Relaxed surfaces of InNbB2Mo (Pmmn)

Miller indices refer to the conventional cell with roughly a = 3.2 Å, b = 3.1 Å, c = 55.4 Å. A slab's termination, or an adsorbate's site, needn't be the most stable one. Unless it was free, the lattice is the bulk crystal's, which may come from another functional.

A (110) slab (80 B, 40 In, 40 Mo and 40 Nb atoms), relaxed in r2SCAN+rVV10 with the first 80 atoms held:
200
Lattice="4.4647 0 0 0 55.3619 0 0 0 24.82" pbc="T T F"
In 0.074 1.28 10.737
B 0.074 13.144 10.737
Mo 2.307 13.894 10.737
Nb 0.074 15.681 10.737
B 2.307 16.456 10.737
B 0.074 21.774 10.737
Mo 2.307 22.489 10.737
Nb 0.074 24.307 10.737
B 2.307 25.087 10.737
B 0.074 30.275 10.737
Nb 2.307 31.055 10.737
Mo 0.074 32.873 10.737
B 2.307 33.588 10.737
B 0.074 38.906 10.737
Nb 2.307 39.681 10.737
Mo 0.074 41.468 10.737
B 2.307 42.217 10.737
In 2.307 54.082 10.737
In 1.228 4.047 11.852
In 3.46 6.4 11.852
In 3.46 9.297 11.852
Nb 1.228 11.36 11.852
B 3.46 12.2 11.852
B 1.228 17.464 11.852
Mo 3.46 18.194 11.852
Nb 1.228 19.987 11.852
B 3.46 20.768 11.852
B 1.228 26.079 11.852
Mo 3.46 26.796 11.852
Mo 1.228 28.566 11.852
B 3.46 29.283 11.852
B 1.228 34.593 11.852
Nb 3.46 35.375 11.852
Mo 1.228 37.168 11.852
B 3.46 37.898 11.852
B 1.228 43.162 11.852
Nb 3.46 44.002 11.852
In 1.228 46.065 11.852
In 1.228 48.962 11.852
In 3.46 51.315 11.852
In 2.381 1.28 12.968
B 2.381 13.144 12.968
Mo 0.149 13.894 12.968
Nb 2.381 15.681 12.968
B 0.149 16.456 12.968
B 2.381 21.774 12.968
Mo 0.149 22.489 12.968
Nb 2.381 24.307 12.968
B 0.149 25.087 12.968
B 2.381 30.275 12.968
Nb 0.149 31.055 12.968
Mo 2.381 32.873 12.968
B 0.149 33.588 12.968
B 2.381 38.906 12.968
Nb 0.149 39.681 12.968
Mo 2.381 41.468 12.968
B 0.149 42.217 12.968
In 0.149 54.082 12.968
In 3.534 4.047 14.083
In 1.302 6.4 14.083
In 1.302 9.297 14.083
Nb 3.534 11.36 14.083
B 1.302 12.2 14.083
B 3.534 17.464 14.083
Mo 1.302 18.194 14.083
Nb 3.534 19.987 14.083
B 1.302 20.768 14.083
B 3.534 26.079 14.083
Mo 1.302 26.796 14.083
Mo 3.534 28.566 14.083
B 1.302 29.283 14.083
B 3.534 34.593 14.083
Nb 1.302 35.375 14.083
Mo 3.534 37.168 14.083
B 1.302 37.898 14.083
B 3.534 43.162 14.083
Nb 1.302 44.002 14.083
In 3.534 46.065 14.083
In 3.534 48.962 14.083
In 1.302 51.315 14.083
In 1.138 4.087 7.278
In 3.391 9.404 7.282
In 1.159 45.958 7.282
In 3.37 51.275 7.278
In 3.374 6.338 7.385
B 1.095 17.613 7.427
Nb 1.102 20.012 7.407
B 3.35 20.747 7.422
B 1.086 26.173 7.433
B 3.319 29.189 7.433
B 1.118 34.615 7.422
Nb 3.335 35.35 7.407
B 3.327 37.749 7.427
In 1.141 49.024 7.385
Nb 1.07 11.517 7.459
B 3.357 12.368 7.479
B 1.124 42.993 7.479
Nb 3.303 43.845 7.459
Mo 3.33 18.259 7.59
Mo 3.327 26.833 7.605
Mo 1.095 28.529 7.605
Mo 1.097 37.103 7.59
In 1.899 1.134 8.24
B 0.036 16.405 8.208
B 0.043 24.955 8.192
B 2.275 30.407 8.192
B 2.268 38.957 8.208
In 4.131 54.228 8.24
B 2.271 21.861 8.285
B 0.038 33.501 8.285
B 2.238 13.304 8.363
B 0.005 42.058 8.363
Nb 2.253 15.761 8.493
Nb 2.258 24.324 8.505
Nb 0.026 31.038 8.505
Nb 0.021 39.6 8.493
Mo 0.018 13.918 8.6
Mo 0.03 22.453 8.581
Mo 2.262 32.909 8.581
Mo 2.25 41.444 8.6
In 1.184 9.326 9.533
In 3.417 46.036 9.533
In 3.381 3.942 9.599
In 1.151 6.378 9.614
Nb 3.387 11.388 9.633
B 1.16 12.219 9.625
Nb 3.387 19.979 9.631
B 1.169 20.768 9.605
B 3.401 34.594 9.605
Nb 1.155 35.383 9.631
B 3.393 43.143 9.625
Nb 1.155 43.974 9.633
In 3.383 48.984 9.614
In 1.149 51.42 9.599
B 3.392 17.478 9.66
Mo 1.154 18.22 9.668
B 3.381 26.073 9.658
Mo 1.129 26.814 9.661
Mo 3.361 28.548 9.661
B 1.149 29.289 9.658
Mo 3.386 37.142 9.668
B 1.16 37.884 9.66
In 0.195 1.314 15.107
Mo 2.463 13.949 15.143
Mo 0.231 41.413 15.143
In 2.428 54.047 15.107
B 0.214 13.169 15.151
Nb 0.223 15.693 15.185
B 2.445 16.467 15.209
B 0.216 21.769 15.169
Mo 2.455 22.515 15.152
Nb 0.224 24.285 15.187
B 2.44 25.072 15.205
B 0.208 30.29 15.205
Nb 2.456 31.077 15.187
Mo 0.222 32.847 15.152
B 2.448 33.593 15.169
B 0.213 38.895 15.209
Nb 2.455 39.669 15.185
B 2.447 42.193 15.151
Mo 3.577 18.163 16.238
Mo 3.589 26.758 16.227
Mo 1.356 28.604 16.227
Mo 1.345 37.199 16.238
In 3.549 9.29 16.343
Nb 1.402 11.474 16.31
Nb 1.352 20.029 16.331
Nb 3.584 35.333 16.331
Nb 3.635 43.888 16.31
In 1.316 46.072 16.343
In 3.622 6.294 16.384
B 3.585 12.298 16.379
B 1.353 43.064 16.379
In 1.39 49.068 16.384
In 1.393 4.093 16.518
B 1.333 17.574 16.538
B 1.351 26.164 16.531
B 3.584 29.198 16.531
B 3.565 37.788 16.538
In 3.625 51.269 16.518
B 3.574 20.7 16.605
B 1.342 34.662 16.605
Mo 0.308 13.976 17.223
Mo 0.281 22.554 17.23
Mo 2.513 32.808 17.23
Mo 2.54 41.386 17.223
In 2.421 1.144 17.347
In 0.189 54.218 17.347
B 2.514 13.324 17.353
Nb 2.512 15.733 17.401
B 0.266 16.448 17.404
B 2.511 21.902 17.383
Nb 2.51 24.313 17.403
B 0.268 25.062 17.396
B 2.5 30.3 17.396
Nb 0.278 31.049 17.403
B 0.279 33.46 17.383
B 2.499 38.914 17.404
Nb 0.28 39.629 17.401
B 0.282 42.038 17.353

A (110) slab (80 B, 40 In, 40 Mo and 40 Nb atoms), relaxed in r2SCAN+rVV10 with the first 120 atoms held:
200
Lattice="4.4647 0 0 0 55.3619 0 0 0 29.2822" pbc="T T F"
In 2.381 1.28 11.852
B 2.381 13.144 11.852
Mo 0.149 13.894 11.852
Nb 2.381 15.681 11.852
B 0.149 16.456 11.852
B 2.381 21.774 11.852
Mo 0.149 22.489 11.852
Nb 2.381 24.307 11.852
B 0.149 25.087 11.852
B 2.381 30.275 11.852
Nb 0.149 31.055 11.852
Mo 2.381 32.873 11.852
B 0.149 33.588 11.852
B 2.381 38.906 11.852
Nb 0.149 39.681 11.852
Mo 2.381 41.468 11.852
B 0.149 42.217 11.852
In 0.149 54.082 11.852
In 3.534 4.047 12.968
In 1.302 6.4 12.968
In 1.302 9.297 12.968
Nb 3.534 11.36 12.968
B 1.302 12.2 12.968
B 3.534 17.464 12.968
Mo 1.302 18.194 12.968
Nb 3.534 19.987 12.968
B 1.302 20.768 12.968
B 3.534 26.079 12.968
Mo 1.302 26.796 12.968
Mo 3.534 28.566 12.968
B 1.302 29.283 12.968
B 3.534 34.593 12.968
Nb 1.302 35.375 12.968
Mo 3.534 37.168 12.968
B 1.302 37.898 12.968
B 3.534 43.162 12.968
Nb 1.302 44.002 12.968
In 3.534 46.065 12.968
In 3.534 48.962 12.968
In 1.302 51.315 12.968
In 0.223 1.28 14.083
B 0.223 13.144 14.083
Mo 2.455 13.894 14.083
Nb 0.223 15.681 14.083
B 2.455 16.456 14.083
B 0.223 21.774 14.083
Mo 2.455 22.489 14.083
Nb 0.223 24.307 14.083
B 2.455 25.087 14.083
B 0.223 30.275 14.083
Nb 2.455 31.055 14.083
Mo 0.223 32.873 14.083
B 2.455 33.588 14.083
B 0.223 38.906 14.083
Nb 2.455 39.681 14.083
Mo 0.223 41.468 14.083
B 2.455 42.217 14.083
In 2.455 54.082 14.083
In 1.376 4.047 15.199
In 3.608 6.4 15.199
In 3.608 9.297 15.199
Nb 1.376 11.36 15.199
B 3.608 12.2 15.199
B 1.376 17.464 15.199
Mo 3.608 18.194 15.199
Nb 1.376 19.987 15.199
B 3.608 20.768 15.199
B 1.376 26.079 15.199
Mo 3.608 26.796 15.199
Mo 1.376 28.566 15.199
B 3.608 29.283 15.199
B 1.376 34.593 15.199
Nb 3.608 35.375 15.199
Mo 1.376 37.168 15.199
B 3.608 37.898 15.199
B 1.376 43.162 15.199
Nb 3.608 44.002 15.199
In 1.376 46.065 15.199
In 1.376 48.962 15.199
In 3.608 51.315 15.199
In 2.529 1.28 16.314
B 2.529 13.144 16.314
Mo 0.297 13.894 16.314
Nb 2.529 15.681 16.314
B 0.297 16.456 16.314
B 2.529 21.774 16.314
Mo 0.297 22.489 16.314
Nb 2.529 24.307 16.314
B 0.297 25.087 16.314
B 2.529 30.275 16.314
Nb 0.297 31.055 16.314
Mo 2.529 32.873 16.314
B 0.297 33.588 16.314
B 2.529 38.906 16.314
Nb 0.297 39.681 16.314
Mo 2.529 41.468 16.314
B 0.297 42.217 16.314
In 0.297 54.082 16.314
In 3.683 4.047 17.43
In 1.45 6.4 17.43
In 1.45 9.297 17.43
Nb 3.683 11.36 17.43
B 1.45 12.2 17.43
B 3.683 17.464 17.43
Mo 1.45 18.194 17.43
Nb 3.683 19.987 17.43
B 1.45 20.768 17.43
B 3.683 26.079 17.43
Mo 1.45 26.796 17.43
Mo 3.683 28.566 17.43
B 1.45 29.283 17.43
B 3.683 34.593 17.43
Nb 1.45 35.375 17.43
Mo 3.683 37.168 17.43
B 1.45 37.898 17.43
B 3.683 43.162 17.43
Nb 1.45 44.002 17.43
In 3.683 46.065 17.43
In 3.683 48.962 17.43
In 1.45 51.315 17.43
In 2.451 1.139 7.907
In 0.219 54.223 7.907
In 3.35 4.269 8.199
In 1.118 51.093 8.199
In 1.122 6.515 8.303
In 1.214 9.534 8.314
In 3.447 45.827 8.314
In 3.354 48.847 8.303
Nb 3.369 11.593 8.529
Nb 1.137 43.769 8.529
B 1.188 12.419 8.583
B 3.421 42.943 8.583
B 0.074 13.323 9.496
B 2.306 42.039 9.496
Nb 0.084 15.766 9.63
Nb 2.317 39.596 9.63
Mo 2.32 13.968 9.736
B 2.332 16.455 9.663
B 0.1 38.907 9.663
Mo 0.087 41.394 9.736
In 0.167 1.725 9.899
In 2.4 53.637 9.899
B 1.265 17.562 10.538
B 3.497 37.8 10.538
In 1.243 4.359 10.645
In 3.43 6.499 10.618
In 3.477 9.392 10.594
In 1.245 45.97 10.594
In 1.198 48.863 10.618
In 3.475 51.003 10.645
Nb 1.225 11.419 10.736
B 3.457 12.233 10.724
B 1.225 43.129 10.724
Nb 3.458 43.943 10.736
Mo 3.499 18.178 10.827
Nb 1.235 20.011 10.751
B 3.476 20.729 10.789
B 1.244 34.633 10.789
Nb 3.467 35.351 10.751
Mo 1.266 37.184 10.827
Mo 2.605 13.9 18.371
Mo 0.373 41.462 18.371
B 0.361 13.224 18.452
B 0.369 21.782 18.526
Mo 2.602 22.502 18.49
Mo 0.37 32.86 18.49
B 2.602 33.58 18.526
B 2.593 42.138 18.452
Nb 0.334 15.692 18.557
Nb 0.367 24.293 18.584
B 2.604 25.065 18.567
B 0.372 30.296 18.567
Nb 2.6 31.069 18.584
Nb 2.566 39.67 18.557
B 2.558 16.323 18.931
B 0.325 39.039 18.931
Mo 3.724 18.215 19.493
Mo 1.491 37.147 19.493
B 1.498 17.568 19.618
B 1.536 26.091 19.624
Mo 3.778 26.818 19.621
Mo 1.545 28.544 19.621
B 3.769 29.271 19.624
B 3.73 37.794 19.618
Nb 1.484 20.002 19.668
Nb 3.716 35.36 19.668
B 3.711 20.644 20.021
B 1.478 34.718 20.021
Mo 0.41 22.527 20.602
Mo 2.642 32.835 20.602
B 2.646 21.882 20.704
B 0.414 33.48 20.704
Nb 2.631 24.318 20.786
Nb 0.398 31.044 20.786
B 0.392 24.924 21.192
B 2.624 30.438 21.192
Mo 1.565 26.84 21.685
Mo 3.797 28.522 21.685
B 3.808 26.173 21.859
B 1.575 29.189 21.859

A (012) slab (64 B, 32 In, 32 Mo and 32 Nb atoms), relaxed in r2SCAN+rVV10 with the first 74 atoms held:
160
Lattice="3.2091 0 0 0 55.7089 0 0 0 29.2141" pbc="T T F"
In 1.605 9.585 11.787
Nb 1.605 24.674 11.918
B 1.605 38.354 11.89
B 1.605 12.469 12.111
B 0 26.436 12.115
Nb 0 40.126 12.088
Mo 0 14.153 12.299
In 1.605 1.445 12.436
Mo 0 28.907 12.392
B 0 42.646 12.371
B 0 16.7 12.585
B 1.605 30.605 12.583
Nb 1.605 44.42 12.57
In 0 4.195 12.745
Mo 1.605 18.426 12.779
Mo 1.605 33.187 12.872
B 1.605 20.985 13.066
B 0 34.897 13.064
Mo 0 22.695 13.257
Mo 0 37.456 13.351
In 1.605 51.687 13.385
B 0 25.277 13.547
B 1.605 39.182 13.544
Nb 0 11.462 13.559
Mo 1.605 26.975 13.737
In 0 54.437 13.693
B 1.605 13.236 13.758
Mo 1.605 41.729 13.83
Nb 1.605 15.756 14.041
B 1.605 29.446 14.014
B 0 43.412 14.019
B 0 17.528 14.24
Nb 0 31.207 14.212
In 0 46.297 14.342
In 1.605 6.36 14.549
Nb 0 20.036 14.521
B 0 33.724 14.494
B 1.605 21.812 14.72
Nb 1.605 35.5 14.693
In 0 49.176 14.665
In 1.605 9.239 14.872
Nb 1.605 24.329 15.002
B 1.605 38.008 14.974
B 1.605 12.124 15.195
B 0 26.09 15.2
Nb 0 39.78 15.173
Mo 0 13.807 15.384
In 1.605 1.099 15.521
Mo 0 28.561 15.477
B 0 42.3 15.456
B 0 16.354 15.67
B 1.605 30.259 15.667
Nb 1.605 44.074 15.655
In 0 3.849 15.829
Mo 1.605 18.08 15.863
Mo 1.605 32.841 15.957
B 0 34.551 16.149
B 1.605 20.639 16.15
Mo 0 22.349 16.342
Mo 0 37.11 16.435
In 1.605 51.341 16.47
Nb 0 11.116 16.644
B 0 24.931 16.632
B 1.605 38.836 16.629
B 1.605 12.89 16.843
Mo 1.605 26.629 16.822
In 0 54.091 16.778
Mo 1.605 41.383 16.915
Nb 1.605 15.41 17.126
B 1.605 29.1 17.099
B 0 43.066 17.103
B 0 17.182 17.324
Nb 0 30.862 17.297
In 0 45.951 17.427
Nb 0 12.44 7.5
B 1.605 14.07 7.744
Nb 1.605 16.594 7.904
B 0 18.258 8.157
In 1.605 10.104 8.391
Nb 0 20.824 8.37
In 1.605 7.161 8.568
B 1.605 22.485 8.624
Nb 1.605 25.086 8.857
B 1.605 12.922 9.094
B 0 26.749 9.111
Mo 0 14.624 9.249
In 1.605 1.724 9.368
Mo 0 29.238 9.444
In 0 4.609 9.524
B 0 17.083 9.501
B 1.605 30.796 9.506
Mo 1.605 18.833 9.678
Mo 1.605 33.581 9.899
B 1.605 21.322 9.968
B 0 35.119 9.99
Mo 0 23.076 10.14
In 1.605 52.014 10.266
Nb 0 11.844 10.427
Mo 0 37.887 10.382
B 0 25.571 10.452
B 1.605 39.452 10.495
In 0 54.815 10.571
B 1.605 13.621 10.717
Mo 1.605 27.288 10.654
B 1.605 29.748 10.944
Mo 1.605 42.152 10.88
B 0 43.629 10.949
Nb 1.605 16.161 10.968
Nb 0 31.555 11.043
B 0 17.91 11.166
In 0 46.595 11.285
Nb 0 20.412 11.431
B 0 34.049 11.422
In 0 49.541 11.435
Nb 1.605 35.865 11.533
In 1.605 6.682 11.559
B 1.605 22.17 11.632
B 0 33.366 17.582
Nb 0 19.671 17.681
In 0 48.854 17.655
In 1.605 5.995 17.779
B 1.605 21.487 17.792
Nb 1.605 35.124 17.783
In 1.605 8.941 17.929
B 1.605 37.626 18.048
Nb 1.605 23.981 18.171
Nb 0 39.375 18.247
B 1.605 11.907 18.265
Mo 0 13.384 18.334
B 0 25.788 18.27
B 0 41.915 18.497
In 1.605 0.721 18.644
Mo 0 28.248 18.56
B 0 16.084 18.719
Mo 1.605 17.649 18.832
B 1.605 29.965 18.762
Nb 1.605 43.692 18.787
In 0 3.522 18.948
Mo 1.605 32.46 19.074
B 1.605 20.417 19.224
B 0 34.214 19.246
Mo 0 21.955 19.315
Mo 0 36.703 19.536
B 0 24.74 19.708
B 1.605 38.453 19.713
In 1.605 50.927 19.69
Mo 1.605 26.298 19.77
In 0 53.812 19.846
Mo 1.605 40.912 19.965
B 1.605 28.787 20.103
B 0 42.614 20.12
Nb 0 30.45 20.357
B 0 33.051 20.591
In 0 48.375 20.646
Nb 1.605 34.712 20.844
In 0 45.432 20.823
B 1.605 37.277 21.058
Nb 0 38.942 21.31
B 0 41.466 21.47
Nb 1.605 43.096 21.714

A (108) slab (64 B, 32 In, 32 Mo and 32 Nb atoms), relaxed in r2SCAN+rVV10 with the first 62 atoms held:
160
Lattice="3.1041 0 0 0 61.0248 0 0 0 26.424" pbc="T T F"
B 0 34.758 11.032
B 1.552 38.431 11.097
In 1.552 53.303 11.276
Nb 0 18.808 11.354
B 0 30.165 11.393
Nb 1.552 45.319 11.441
In 1.552 7.084 11.484
B 1.552 33.846 11.455
In 1.552 56.488 11.567
Nb 0 14.226 11.71
B 0 25.684 11.702
B 1.552 29.265 11.81
Nb 1.552 40.724 11.803
In 0 59.486 11.946
In 0 47.865 12.028
Nb 0 9.631 12.072
B 0 21.104 12.058
B 1.552 24.784 12.12
In 0 1.647 12.237
Nb 1.552 36.142 12.159
B 0 16.518 12.416
B 1.552 20.191 12.481
Nb 1.552 31.548 12.52
Mo 0 43.02 12.507
In 1.552 4.456 12.703
B 0 11.925 12.777
B 1.552 15.604 12.839
Mo 1.552 27.009 12.857
Mo 0 38.444 12.86
B 1.552 11.067 13.175
Mo 1.552 22.427 13.213
Mo 0 33.872 13.211
B 0 45.232 13.249
Mo 1.552 17.855 13.564
Mo 0 29.29 13.567
B 0 40.696 13.585
B 1.552 44.375 13.647
In 0 51.844 13.721
Mo 1.552 13.279 13.917
Nb 0 24.751 13.904
B 0 36.108 13.943
B 1.552 39.782 14.008
In 1.552 54.653 14.187
Nb 0 20.158 14.265
B 0 31.515 14.304
In 1.552 8.434 14.396
B 1.552 35.196 14.366
Nb 1.552 46.669 14.352
In 1.552 57.838 14.478
Nb 0 15.576 14.621
B 0 27.034 14.614
B 1.552 30.615 14.722
Nb 1.552 42.074 14.714
In 0 49.215 14.94
In 0 60.836 14.857
Nb 0 10.981 14.983
B 0 22.454 14.969
B 1.552 26.134 15.031
In 0 2.997 15.148
Nb 1.552 37.492 15.07
B 0 17.868 15.327
B 1.552 21.541 15.392
Mo 1.552 19.737 7.554
B 0 42.43 7.613
Mo 1.552 15.189 7.9
B 1.552 41.742 7.934
Mo 0 26.547 7.989
B 0 37.824 7.977
In 0 49.208 8.096
Nb 0 21.991 8.161
Mo 1.552 10.604 8.303
B 0 33.242 8.336
B 1.552 37.112 8.311
In 1.552 51.927 8.292
Nb 0 17.436 8.423
Nb 1.552 43.904 8.482
In 1.552 5.927 8.632
B 0 28.691 8.556
B 1.552 27.972 8.653
B 1.552 32.535 8.678
In 1.552 55.046 8.713
Nb 0 12.855 8.763
B 0 24.336 8.781
Nb 1.552 39.346 8.805
B 1.552 23.546 8.962
In 0 46.413 9.018
B 0 19.739 9.14
In 0 58.025 9.102
Nb 0 8.423 9.161
Nb 1.552 34.762 9.178
In 0 0.282 9.366
B 0 15.166 9.488
B 1.552 18.81 9.565
Nb 1.552 30.176 9.556
In 1.552 3.141 9.72
Mo 0 41.663 9.69
B 0 10.647 9.909
B 1.552 14.241 9.906
Mo 1.552 25.673 9.977
Mo 0 37.08 10.047
B 1.552 9.763 10.319
Mo 1.552 21.066 10.307
B 0 43.892 10.337
Mo 0 32.488 10.398
Mo 1.552 16.504 10.644
B 0 39.344 10.624
Mo 0 27.92 10.716
B 1.552 43.04 10.731
In 0 50.546 10.876
Mo 1.552 11.962 11.01
Nb 0 23.391 10.976
Nb 1.552 32.909 15.448
Mo 0 44.337 15.414
In 1.552 5.754 15.548
B 0 13.26 15.693
Mo 1.552 28.38 15.708
B 1.552 16.956 15.8
Mo 0 39.795 15.78
Mo 1.552 23.811 16.026
B 1.552 12.408 16.087
Mo 0 35.233 16.117
B 0 46.537 16.105
Mo 1.552 19.22 16.377
Mo 0 30.626 16.447
B 0 42.059 16.518
B 1.552 45.653 16.515
Mo 1.552 14.637 16.734
In 0 53.159 16.704
Nb 0 26.123 16.868
B 0 37.49 16.859
B 1.552 41.133 16.936
In 1.552 56.018 17.058
Nb 0 21.538 17.246
B 1.552 36.56 17.284
Nb 1.552 47.876 17.263
In 1.552 59.3 17.322
In 1.552 9.886 17.406
B 0 32.753 17.462
Nb 0 16.954 17.619
B 1.552 31.963 17.643
In 0 1.254 17.711
B 0 23.765 17.746
Nb 1.552 43.444 17.661
B 0 28.327 17.771
In 0 50.373 17.792
Nb 0 12.395 17.942
B 1.552 27.609 17.868
Nb 1.552 38.863 18.001
In 0 4.372 18.132
B 0 19.188 18.113
B 1.552 23.058 18.088
Mo 0 45.696 18.121
In 1.552 7.092 18.328
Nb 1.552 34.309 18.263
B 1.552 18.475 18.447
Mo 1.552 29.753 18.435
B 0 14.558 18.49
Mo 0 41.111 18.524
B 1.552 13.87 18.811
Mo 0 36.563 18.87
